Relaxed structures: Nb4Mo5

One point defect at a time was put into Nb4Mo5: Mo vacancy (next to 8 Nb); Mo vacancy (next to 1 Mo and 7 Nb). The perfect cell has 36 atoms. Its lattice was held, and the atoms relaxed.

A neutral Mo vacancy (next to 8 Nb) in Nb4Mo5 (P-3m1), 36-atom cell, relaxed in r2SCAN:
{"group": "P-3m1", "cell": {"a": 9.047, "c": 8.419}, "sites": [["Mo", "2d", "1/3", "2/3", 0.4517], ["Mo", "2d", "1/3", "2/3", 0.7727], ["Mo", "3e", 0, 0.5, 0], ["Mo", "6i", 0.165, 0.3301, 0.5487], ["Mo", "6i", 0.1671, 0.3342, 0.2273], ["Nb", "2c", 0, 0, 0.3218], ["Nb", "2d", "1/3", "2/3", 0.1083], ["Nb", "6i", 0.0016, 0.5008, 0.6713], ["Nb", "6i", 0.164, 0.328, 0.8916]]}

A neutral Mo vacancy (next to 8 Nb) in Nb4Mo5 (P-3m1), 36-atom cell, relaxed in PBEsol:
{"group": "P-3m1", "cell": {"a": 8.988, "c": 8.333}, "sites": [["Mo", "2d", "1/3", "2/3", 0.2265], ["Mo", "2d", "1/3", "2/3", 0.549], ["Mo", "3e", 0, 0.5, 0], ["Mo", "6i", 0.1652, 0.3304, 0.4505], ["Mo", "6i", 0.1672, 0.3343, 0.7728], ["Nb", "2c", 0, 0, 0.3225], ["Nb", "2d", "1/3", "2/3", 0.8914], ["Nb", "6i", 0.0015, 0.5007, 0.3292], ["Nb", "6i", 0.1641, 0.3281, 0.1083]]}

A neutral Mo vacancy (next to 1 Mo and 7 Nb) in Nb4Mo5 (P-3m1), 36-atom cell, relaxed in r2SCAN:
{"group": "P3m1", "cell": {"a": 9.047, "c": 8.419}, "sites": [["Mo", "1a", 0, 0, 0.4514], ["Mo", "1a", 0, 0, 0.7725], ["Mo", "1b", "1/3", "2/3", 0.5445], ["Mo", "1c", "2/3", "1/3", 0.9995], ["Mo", "3d", 0.002, 0.501, 0.7731], ["Mo", "3d", 0.1663, 0.3326, 0.0001], ["Mo", "3d", 0.3311, 0.1656, 0.5467], ["Mo", "3d", 0.3332, 0.1666, 0.2285], ["Mo", "3d", 0.5002, 0.0003, 0.4522], ["Nb", "1a", 0, 0, 0.1138], ["Nb", "1b", "1/3", "2/3", 0.8976], ["Nb", "1c", "2/3", "1/3", 0.3277], ["Nb", "1c", "2/3", "1/3", 0.6693], ["Nb", "3d", 0.003, 0.5015, 0.1119], ["Nb", "3d", 0.1681, 0.3361, 0.6697], ["Nb", "3d", 0.1711, 0.3423, 0.3265], ["Nb", "3d", 0.3347, 0.1674, 0.8902]]}

A neutral Mo vacancy (next to 1 Mo and 7 Nb) in Nb4Mo5 (P-3m1), 36-atom cell, relaxed in PBEsol:
{"group": "P3m1", "cell": {"a": 8.988, "c": 8.333}, "sites": [["Mo", "1a", 0, 0, 0.4502], ["Mo", "1a", 0, 0, 0.7727], ["Mo", "1b", "1/3", "2/3", 0.9999], ["Mo", "1c", "2/3", "1/3", 0.5455], ["Mo", "3d", 0.0004, 0.5002, 0.4517], ["Mo", "3d", 0.1657, 0.3315, 0.5475], ["Mo", "3d", 0.1667, 0.3334, 0.2279], ["Mo", "3d", 0.3324, 0.1662, 0.9998], ["Mo", "3d", 0.5009, 0.0018, 0.7736], ["Nb", "1a", 0, 0, 0.1134], ["Nb", "1b", "1/3", "2/3", 0.3284], ["Nb", "1b", "1/3", "2/3", 0.6689], ["Nb", "1c", "2/3", "1/3", 0.897], ["Nb", "3d", 0.1673, 0.3346, 0.8902], ["Nb", "3d", 0.3359, 0.168, 0.6691], ["Nb", "3d", 0.3419, 0.171, 0.327], ["Nb", "3d", 0.5015, 0.003, 0.1119]]}
